Relaxed structures from a DFT study of Be on Rh's site at the top of the slip by 1/6[11-2] on (111) in Rh (Fm-3m)

They can include metastable forms and reference structures, such as a clean host or a free molecule. Learned potentials proposed many of the starting structures, and made any amorphous part.

A guest at one site (BeRh119), relaxed in r2SCAN with the slip held:
120
Lattice="8.0634 -4.6554 0 0 9.3109 0 -0.5913 1.2104 22.0072" pbc="T T T"
Rh 5.376 -1.553 1.07
Rh 1.345 0.776 1.069
Rh 4.031 0.777 1.071
Rh 6.718 0.776 1.07
Rh -0.002 3.105 1.071
Rh 2.688 3.103 1.07
Rh 5.377 3.105 1.072
Rh 1.344 5.431 1.069
Rh 4.031 5.431 1.069
Rh 6.72 5.431 1.069
Rh -0.001 7.759 1.069
Rh 2.688 7.758 1.072
Rh 4.031 -0.777 3.266
Rh 6.715 -0.774 3.274
Rh 0.001 1.553 3.263
Rh 2.689 1.552 3.273
Rh 5.375 1.554 3.267
Rh 1.343 3.879 3.266
Rh 4.033 3.879 3.267
Rh 6.723 3.881 3.275
Rh -0.001 6.207 3.266
Rh 2.688 6.204 3.274
Rh 5.376 6.206 3.266
Rh 1.345 8.535 3.263
Rh 6.722 -2.333 5.466
Rh 2.689 0.001 5.466
Rh 5.377 0.001 5.461
Rh 1.345 2.328 5.466
Rh 4.032 2.327 5.472
Rh 6.717 2.325 5.473
Rh 0.002 4.657 5.466
Rh 2.689 4.658 5.461
Rh 5.373 4.654 5.473
Rh 1.341 6.989 5.466
Rh 4.034 6.984 5.466
Rh -0.004 9.308 5.456
Rh 5.38 -1.552 7.655
Rh 1.36 0.786 7.657
Rh 4.009 0.785 7.687
Rh 6.712 0.777 7.669
Rh 0.001 3.104 7.655
Rh 2.684 3.08 7.685
Rh 5.371 3.101 7.673
Rh 1.347 5.435 7.654
Rh 4.03 5.423 7.668
Rh 6.73 5.429 7.668
Rh 0.003 7.769 7.668
Rh 2.689 7.761 7.655
Rh 4.02 -0.788 9.809
Rh 6.712 -0.784 9.836
Rh 0.076 1.563 9.839
Be 2.713 1.567 9.791
Rh 1.328 3.876 9.807
Rh 6.721 3.88 9.85
Rh -0.004 6.214 9.841
Rh 2.678 6.206 9.834
Rh 5.38 6.2 9.841
Rh 1.392 8.594 9.841
Rh 5.309 1.544 9.856
Rh 3.992 3.826 9.855
Rh 3.43 0.46 12.026
Rh 2.114 2.741 12.022
Rh 4.78 -1.887 12.104
Rh 7.466 -1.891 12.109
Rh 0.752 0.434 12.107
Rh 6.129 0.431 12.111
Rh 4.789 2.765 12.124
Rh 7.469 2.765 12.118
Rh 0.757 5.082 12.104
Rh 3.438 5.093 12.109
Rh 6.128 5.086 12.119
Rh 2.094 7.412 12.109
Rh 7.474 -3.442 14.293
Rh 3.438 -1.112 14.281
Rh 6.127 -1.117 14.291
Rh 2.1 1.213 14.262
Rh 4.78 1.208 14.288
Rh 7.471 1.209 14.291
Rh 0.757 3.534 14.282
Rh 3.435 3.534 14.287
Rh 6.129 3.538 14.297
Rh 2.097 5.864 14.29
Rh 4.783 5.866 14.291
Rh 0.756 8.195 14.293
Rh 6.127 -2.669 16.485
Rh 2.096 -0.338 16.481
Rh 4.783 -0.34 16.481
Rh 7.477 -0.345 16.477
Rh 0.755 1.985 16.481
Rh 3.438 1.985 16.478
Rh 6.127 1.985 16.485
Rh 2.097 4.312 16.482
Rh 4.783 4.315 16.483
Rh 7.473 4.315 16.486
Rh 0.753 6.64 16.485
Rh 3.439 6.647 16.477
Rh 4.784 -1.893 18.681
Rh 7.473 -1.894 18.68
Rh 0.753 0.435 18.683
Rh 3.441 0.435 18.68
Rh 6.13 0.432 18.681
Rh 2.098 2.762 18.68
Rh 4.783 2.762 18.68
Rh 7.47 2.762 18.68
Rh 0.753 5.09 18.681
Rh 3.44 5.092 18.679
Rh 6.126 5.089 18.682
Rh 2.097 7.42 18.681
Rh 7.472 -3.445 20.879
Rh 3.441 -1.117 20.88
Rh 6.129 -1.118 20.879
Rh 2.097 1.211 20.878
Rh 4.784 1.211 20.881
Rh 7.471 1.21 20.88
Rh 0.754 3.538 20.878
Rh 3.44 3.537 20.879
Rh 6.127 3.538 20.88
Rh 2.096 5.866 20.878
Rh 4.784 5.866 20.88
Rh 0.753 8.193 20.88

A guest at one site (BeRh119), relaxed in r2SCAN with the slip held:
120
Lattice="8.0634 -4.6554 0 0 9.3109 0 -0.5913 1.2104 22.0072" pbc="T T T"
Rh 5.371 -1.55 1.078
Rh 1.344 0.776 1.075
Rh 4.032 0.778 1.069
Rh 6.72 0.776 1.07
Rh -0.001 3.103 1.068
Rh 2.689 3.104 1.069
Rh 5.38 3.106 1.079
Rh 1.344 5.428 1.078
Rh 4.032 5.431 1.07
Rh 6.719 5.432 1.068
Rh 0 7.758 1.068
Rh 2.687 7.758 1.069
Rh 4.031 -0.775 3.266
Rh 6.725 -0.777 3.269
Rh 2.685 1.549 3.271
Rh 5.372 1.549 3.269
Rh 0.003 1.55 3.27
Rh 1.345 3.88 3.265
Rh 4.027 3.878 3.27
Rh 6.719 3.879 3.264
Rh -0.001 6.212 3.269
Rh 2.689 6.212 3.269
Rh 5.379 6.204 3.268
Rh 1.344 8.539 3.269
Rh 6.722 -2.329 5.466
Rh 2.667 0.012 5.49
Rh 5.374 -0.004 5.466
Rh 1.344 2.306 5.488
Rh 4.029 2.326 5.468
Rh 6.718 2.331 5.467
Rh 0.004 4.656 5.465
Rh 2.684 4.655 5.466
Rh 5.378 4.652 5.466
Rh 1.344 6.986 5.466
Rh 4.034 6.987 5.466
Rh 0.018 9.32 5.486
Rh 0.024 3.069 7.648
Rh 6.764 5.432 7.65
Rh 5.375 -1.552 7.652
Be 1.336 0.773 7.658
Rh 3.988 0.776 7.652
Rh 6.72 0.777 7.651
Rh 2.665 3.064 7.651
Rh 5.377 3.104 7.652
Rh 1.344 5.431 7.652
Rh 4.032 5.43 7.651
Rh 0.025 7.798 7.652
Rh 2.669 7.797 7.65
Rh 4.029 -0.776 9.827
Rh 6.714 -0.781 9.822
Rh 0.028 1.536 9.791
Rh 2.664 1.538 9.795
Rh 5.373 1.558 9.83
Rh 1.341 3.878 9.826
Rh 4.036 3.873 9.831
Rh 6.724 3.883 9.826
Rh 0.005 6.207 9.83
Rh 2.681 6.205 9.823
Rh 5.379 6.212 9.828
Rh 1.344 8.567 9.793
Rh 4.783 -1.892 12.108
Rh 7.473 -1.897 12.1
Rh 0.757 0.439 12.091
Rh 3.441 0.436 12.106
Rh 6.127 0.435 12.108
Rh 2.098 2.761 12.105
Rh 4.78 2.761 12.114
Rh 7.473 2.763 12.106
Rh 0.752 5.089 12.109
Rh 3.44 5.088 12.109
Rh 6.129 5.09 12.106
Rh 2.095 7.418 12.099
Rh 7.472 -3.446 14.289
Rh 3.439 -1.117 14.292
Rh 6.13 -1.118 14.287
Rh 2.096 1.21 14.289
Rh 4.784 1.21 14.295
Rh 7.471 1.21 14.292
Rh 0.753 3.537 14.291
Rh 3.441 3.539 14.295
Rh 6.129 3.539 14.294
Rh 2.097 5.868 14.288
Rh 4.784 5.865 14.292
Rh 0.751 8.194 14.288
Rh 6.128 -2.669 16.484
Rh 2.097 -0.341 16.485
Rh 4.784 -0.342 16.487
Rh 7.473 -0.342 16.483
Rh 0.753 1.985 16.485
Rh 3.441 1.987 16.484
Rh 6.128 1.986 16.487
Rh 2.095 4.314 16.485
Rh 4.784 4.314 16.488
Rh 7.472 4.314 16.485
Rh 0.753 6.643 16.486
Rh 3.439 6.643 16.483
Rh 4.785 -1.893 18.684
Rh 7.473 -1.893 18.682
Rh 0.752 0.435 18.683
Rh 3.44 0.434 18.685
Rh 6.128 0.434 18.685
Rh 2.096 2.762 18.683
Rh 4.783 2.762 18.685
Rh 7.472 2.762 18.685
Rh 0.753 5.091 18.684
Rh 3.44 5.09 18.685
Rh 6.128 5.09 18.684
Rh 2.097 7.417 18.685
Rh 7.473 -3.445 20.881
Rh 3.44 -1.117 20.882
Rh 6.126 -1.117 20.882
Rh 2.095 1.211 20.882
Rh 4.784 1.21 20.883
Rh 7.473 1.21 20.882
Rh 0.753 3.538 20.882
Rh 3.442 3.539 20.884
Rh 6.128 3.539 20.881
Rh 2.096 5.865 20.882
Rh 4.785 5.866 20.881
Rh 0.753 8.192 20.883

A guest at one site (BeRh119), relaxed in r2SCAN with the slip held:
120
Lattice="8.0634 -4.6554 0 0 9.3109 0 -0.5913 1.2104 22.0072" pbc="T T T"
Rh 5.379 -1.555 1.073
Rh 1.344 0.779 1.073
Rh 4.03 0.776 1.07
Rh 6.725 0.775 1.074
Rh 0.002 3.102 1.074
Rh 2.685 3.102 1.074
Rh 5.373 3.1 1.073
Rh 1.344 5.431 1.069
Rh 4.027 5.43 1.073
Rh 6.72 5.431 1.07
Rh -0.001 7.764 1.073
Rh 2.689 7.764 1.074
Rh 4.034 -0.772 3.27
Rh 6.723 -0.778 3.27
Rh 5.374 1.548 3.27
Rh 0.019 1.563 3.29
Rh 2.668 1.563 3.29
Rh 1.344 3.859 3.288
Rh 4.029 3.877 3.271
Rh 6.718 3.884 3.269
Rh 0.004 6.208 3.27
Rh 2.684 6.207 3.269
Rh 5.378 6.203 3.269
Rh 1.344 8.538 3.271
Rh 6.764 -2.327 5.456
Rh 2.667 0.038 5.457
Rh 5.377 0.001 5.458
Be 1.335 2.321 5.455
Rh 3.988 2.328 5.457
Rh 6.72 2.329 5.458
Rh 0.023 4.618 5.456
Rh 2.666 4.618 5.456
Rh 5.376 4.656 5.457
Rh 1.345 6.984 5.458
Rh 4.033 6.983 5.458
Rh 0.023 9.35 5.457
Rh 5.379 -1.548 7.641
Rh 1.343 0.8 7.621
Rh 4.029 0.777 7.64
Rh 6.718 0.771 7.641
Rh 0.021 3.091 7.62
Rh 2.667 3.092 7.616
Rh 5.373 3.108 7.641
Rh 1.344 5.429 7.64
Rh 4.033 5.426 7.641
Rh 6.723 5.433 7.64
Rh 0.004 7.76 7.642
Rh 2.684 7.76 7.642
Rh 4.03 -0.775 9.826
Rh 6.728 -0.774 9.83
Rh -0.004 1.55 9.828
Rh 2.686 1.554 9.825
Rh 5.374 1.557 9.827
Rh 1.343 3.875 9.825
Rh 4.023 3.875 9.83
Rh 6.72 3.88 9.826
Rh -0.001 6.205 9.826
Rh 2.691 6.203 9.827
Rh 5.376 6.207 9.826
Rh 1.351 8.541 9.83
Rh 4.786 -1.894 12.109
Rh 7.473 -1.893 12.112
Rh 0.754 0.435 12.112
Rh 3.441 0.434 12.111
Rh 6.128 0.43 12.101
Rh 2.095 2.762 12.107
Rh 4.786 2.762 12.11
Rh 7.472 2.764 12.109
Rh 0.754 5.09 12.11
Rh 3.441 5.091 12.11
Rh 6.128 5.09 12.108
Rh 2.092 7.42 12.101
Rh 7.471 -3.445 14.295
Rh 3.439 -1.118 14.292
Rh 6.128 -1.117 14.295
Rh 2.098 1.21 14.295
Rh 4.785 1.211 14.295
Rh 7.471 1.209 14.291
Rh 0.754 3.539 14.295
Rh 3.441 3.538 14.294
Rh 6.128 3.538 14.295
Rh 2.097 5.866 14.294
Rh 4.784 5.866 14.296
Rh 0.753 8.194 14.296
Rh 6.128 -2.668 16.489
Rh 2.097 -0.341 16.489
Rh 4.784 -0.341 16.489
Rh 7.473 -0.341 16.487
Rh 0.753 1.986 16.487
Rh 3.44 1.987 16.49
Rh 6.128 1.986 16.489
Rh 2.096 4.313 16.488
Rh 4.784 4.314 16.49
Rh 7.472 4.314 16.49
Rh 0.753 6.641 16.488
Rh 3.44 6.642 16.489
Rh 4.785 -1.894 18.687
Rh 7.472 -1.893 18.686
Rh 0.753 0.433 18.688
Rh 3.44 0.435 18.687
Rh 6.127 0.435 18.687
Rh 2.096 2.763 18.686
Rh 4.784 2.762 18.687
Rh 7.472 2.762 18.687
Rh 0.753 5.089 18.687
Rh 3.442 5.091 18.689
Rh 6.128 5.09 18.686
Rh 2.096 7.417 18.686
Rh 7.472 -3.446 20.881
Rh 3.44 -1.118 20.882
Rh 6.128 -1.116 20.881
Rh 2.096 1.21 20.881
Rh 4.781 1.213 20.891
Rh 7.471 1.21 20.88
Rh 0.753 3.538 20.887
Rh 3.44 3.539 20.881
Rh 6.128 3.538 20.883
Rh 2.097 5.866 20.881
Rh 4.788 5.868 20.891
Rh 0.753 8.19 20.891

A guest at one site (BeRh119), relaxed in r2SCAN with the slip held:
120
Lattice="8.0634 -4.6554 0 0 9.3109 0 -0.5913 1.2104 22.0072" pbc="T T T"
Rh 5.378 -1.548 1.074
Rh 1.364 0.786 1.096
Rh 4.011 0.787 1.096
Rh 6.717 0.772 1.075
Rh 0.004 3.101 1.075
Rh 2.688 3.082 1.095
Rh 5.372 3.101 1.075
Rh 1.348 5.432 1.074
Rh 4.027 5.431 1.074
Rh 6.721 5.428 1.074
Rh -0.002 7.763 1.074
Rh 2.688 7.763 1.075
Rh 6.719 -0.777 3.261
Rh 4.009 -0.737 3.262
Rh 0.042 1.551 3.261
Be 2.689 1.556 3.26
Rh 5.334 1.552 3.263
Rh 1.366 3.84 3.261
Rh 4.01 3.841 3.262
Rh 6.72 3.879 3.262
Rh 0.001 6.207 3.262
Rh 2.687 6.207 3.261
Rh 5.375 6.207 3.262
Rh 1.366 8.573 3.262
Rh 6.723 -2.324 5.449
Rh 2.688 0.021 5.429
Rh 5.372 0.002 5.449
Rh 1.364 2.317 5.427
Rh 4.011 2.316 5.428
Rh -0.002 4.652 5.449
Rh 2.688 4.652 5.448
Rh 5.377 4.652 5.45
Rh 0.003 9.313 5.448
Rh 6.718 2.331 5.45
Rh 1.349 6.985 5.45
Rh 4.028 6.983 5.45
Rh 5.371 -1.551 7.642
Rh 1.348 0.778 7.641
Rh 4.028 0.777 7.64
Rh 6.715 0.78 7.643
Rh 0 3.103 7.646
Rh 2.686 3.1 7.64
Rh 5.378 3.104 7.646
Rh 1.342 5.427 7.641
Rh 4.033 5.426 7.642
Rh 6.723 5.436 7.643
Rh 0.006 7.76 7.642
Rh 2.687 7.759 7.647
Rh 4.035 -0.775 9.831
Rh 6.725 -0.778 9.821
Rh 0 1.55 9.831
Rh 2.687 1.552 9.823
Rh 5.373 1.551 9.831
Rh 1.346 3.881 9.83
Rh 4.03 3.878 9.831
Rh 6.714 3.878 9.82
Rh 0 6.207 9.831
Rh 2.688 6.212 9.821
Rh 5.375 6.207 9.831
Rh 1.343 8.536 9.833
Rh 4.783 -1.893 12.112
Rh 7.472 -1.894 12.11
Rh 0.752 0.435 12.113
Rh 3.44 0.435 12.111
Rh 6.129 0.433 12.111
Rh 2.097 2.761 12.11
Rh 4.786 2.763 12.11
Rh 7.472 2.763 12.11
Rh 0.752 5.09 12.111
Rh 3.441 5.091 12.109
Rh 6.129 5.089 12.112
Rh 2.096 7.418 12.112
Rh 7.471 -3.445 14.298
Rh 3.44 -1.118 14.298
Rh 6.129 -1.117 14.297
Rh 2.097 1.211 14.296
Rh 4.784 1.211 14.298
Rh 7.471 1.21 14.298
Rh 0.753 3.538 14.295
Rh 3.44 3.538 14.295
Rh 6.129 3.538 14.298
Rh 2.097 5.865 14.296
Rh 4.785 5.866 14.299
Rh 0.753 8.193 14.298
Rh 6.129 -2.669 16.491
Rh 2.096 -0.343 16.492
Rh 4.784 -0.341 16.492
Rh 7.47 -0.341 16.491
Rh 0.753 1.986 16.491
Rh 3.439 1.987 16.49
Rh 6.128 1.986 16.492
Rh 2.097 4.314 16.491
Rh 4.785 4.314 16.493
Rh 7.472 4.315 16.491
Rh 0.753 6.641 16.491
Rh 3.44 6.641 16.491
Rh 4.784 -1.893 18.687
Rh 7.472 -1.892 18.686
Rh 0.753 0.433 18.686
Rh 3.439 0.434 18.686
Rh 6.125 0.437 18.696
Rh 2.097 2.763 18.691
Rh 4.785 2.764 18.686
Rh 7.472 2.762 18.688
Rh 0.752 5.089 18.686
Rh 3.441 5.09 18.686
Rh 6.132 5.092 18.695
Rh 2.097 7.415 18.695
Rh 7.472 -3.445 20.882
Rh 3.442 -1.112 20.886
Rh 6.132 -1.122 20.886
Rh 2.097 1.214 20.886
Rh 4.784 1.211 20.882
Rh 7.477 1.209 20.886
Rh 0.755 3.537 20.887
Rh 3.438 3.536 20.887
Rh 6.125 3.534 20.886
Rh 2.097 5.866 20.881
Rh 4.779 5.864 20.886
Rh 0.751 8.199 20.886

A guest at one site (BeRh119), relaxed in r2SCAN with the slip held:
120
Lattice="8.0634 -4.6554 0 0 9.3109 0 -0.5913 1.2104 22.0072" pbc="T T T"
Rh 5.376 -1.551 1.067
Be 1.343 0.773 1.066
Rh 3.988 0.776 1.067
Rh 6.72 0.777 1.066
Rh 0.022 3.066 1.066
Rh 2.665 3.065 1.067
Rh 5.376 3.104 1.067
Rh 1.344 5.432 1.066
Rh 4.031 5.431 1.066
Rh 6.762 5.431 1.066
Rh 0.022 7.798 1.067
Rh 2.666 7.797 1.068
Rh 0.02 1.541 3.232
Rh 2.669 1.542 3.233
Rh 1.344 8.557 3.233
Rh 4.028 -0.774 3.253
Rh 6.717 -0.78 3.253
Rh 5.374 1.555 3.254
Rh 1.343 3.876 3.253
Rh 4.033 3.875 3.254
Rh 6.723 3.882 3.253
Rh 0.004 6.208 3.254
Rh 2.684 6.206 3.254
Rh 5.378 6.211 3.253
Rh 6.72 -2.329 5.454
Rh 2.686 0.001 5.45
Rh 5.372 0.004 5.451
Rh 1.344 2.325 5.45
Rh 4.031 2.327 5.455
Rh 6.724 2.329 5.451
Rh -0.001 4.651 5.45
Rh 2.689 4.651 5.451
Rh 5.379 4.659 5.451
Rh 1.344 6.983 5.455
Rh 4.027 6.985 5.451
Rh 0.003 9.313 5.45
Rh 5.379 -1.554 7.638
Rh 1.344 0.776 7.64
Rh 4.033 0.775 7.648
Rh 6.72 0.776 7.647
Rh 0.001 3.105 7.646
Rh 2.689 3.105 7.648
Rh 5.371 3.101 7.638
Rh 1.344 5.435 7.638
Rh 4.032 5.431 7.646
Rh 6.719 5.43 7.647
Rh -0.002 7.759 7.647
Rh 2.689 7.76 7.648
Rh 4.033 -0.778 9.83
Rh 6.72 -0.776 9.829
Rh 0.002 1.552 9.829
Rh 2.687 1.551 9.829
Rh 5.374 1.552 9.831
Rh 1.342 3.881 9.828
Rh 4.032 3.879 9.832
Rh 6.719 3.88 9.829
Rh 0.001 6.207 9.831
Rh 2.688 6.208 9.831
Rh 5.377 6.208 9.83
Rh 1.343 8.536 9.829
Rh 4.784 -1.893 12.113
Rh 7.472 -1.894 12.111
Rh 0.752 0.436 12.112
Rh 3.44 0.435 12.116
Rh 6.129 0.434 12.113
Rh 2.098 2.762 12.113
Rh 4.784 2.762 12.114
Rh 7.472 2.762 12.114
Rh 0.752 5.089 12.113
Rh 3.44 5.09 12.113
Rh 6.128 5.09 12.113
Rh 2.097 7.418 12.114
Rh 7.472 -3.445 14.299
Rh 3.44 -1.117 14.3
Rh 6.125 -1.116 14.3
Rh 2.096 1.211 14.299
Rh 4.784 1.21 14.3
Rh 7.472 1.21 14.3
Rh 0.753 3.537 14.299
Rh 3.443 3.54 14.302
Rh 6.129 3.538 14.299
Rh 2.096 5.865 14.299
Rh 4.785 5.866 14.3
Rh 0.753 8.191 14.3
Rh 6.129 -2.668 16.49
Rh 2.095 -0.342 16.491
Rh 4.781 -0.339 16.5
Rh 7.472 -0.342 16.49
Rh 0.753 1.986 16.496
Rh 3.44 1.987 16.49
Rh 6.128 1.986 16.492
Rh 2.097 4.314 16.491
Rh 4.788 4.316 16.5
Rh 7.473 4.313 16.49
Rh 0.753 6.638 16.499
Rh 3.44 6.642 16.492
Rh 4.788 -1.897 18.691
Rh 7.474 -1.895 18.692
Rh 0.753 0.438 18.691
Rh 3.44 0.435 18.687
Rh 6.133 0.433 18.691
Rh 2.094 2.76 18.692
Rh 4.781 2.759 18.691
Rh 7.471 2.767 18.691
Rh 0.753 5.09 18.687
Rh 3.436 5.089 18.691
Rh 6.128 5.09 18.686
Rh 2.098 7.423 18.691
Rh 7.492 -3.434 20.908
Rh 3.442 -1.114 20.887
Rh 6.132 -1.119 20.888
Rh 2.077 1.223 20.909
Rh 4.782 1.206 20.888
Rh 7.476 1.211 20.887
Rh 0.753 3.516 20.909
Rh 3.437 3.536 20.888
Rh 6.127 3.542 20.886
Rh 2.092 5.865 20.887
Rh 4.786 5.862 20.887
Rh 0.753 8.197 20.888
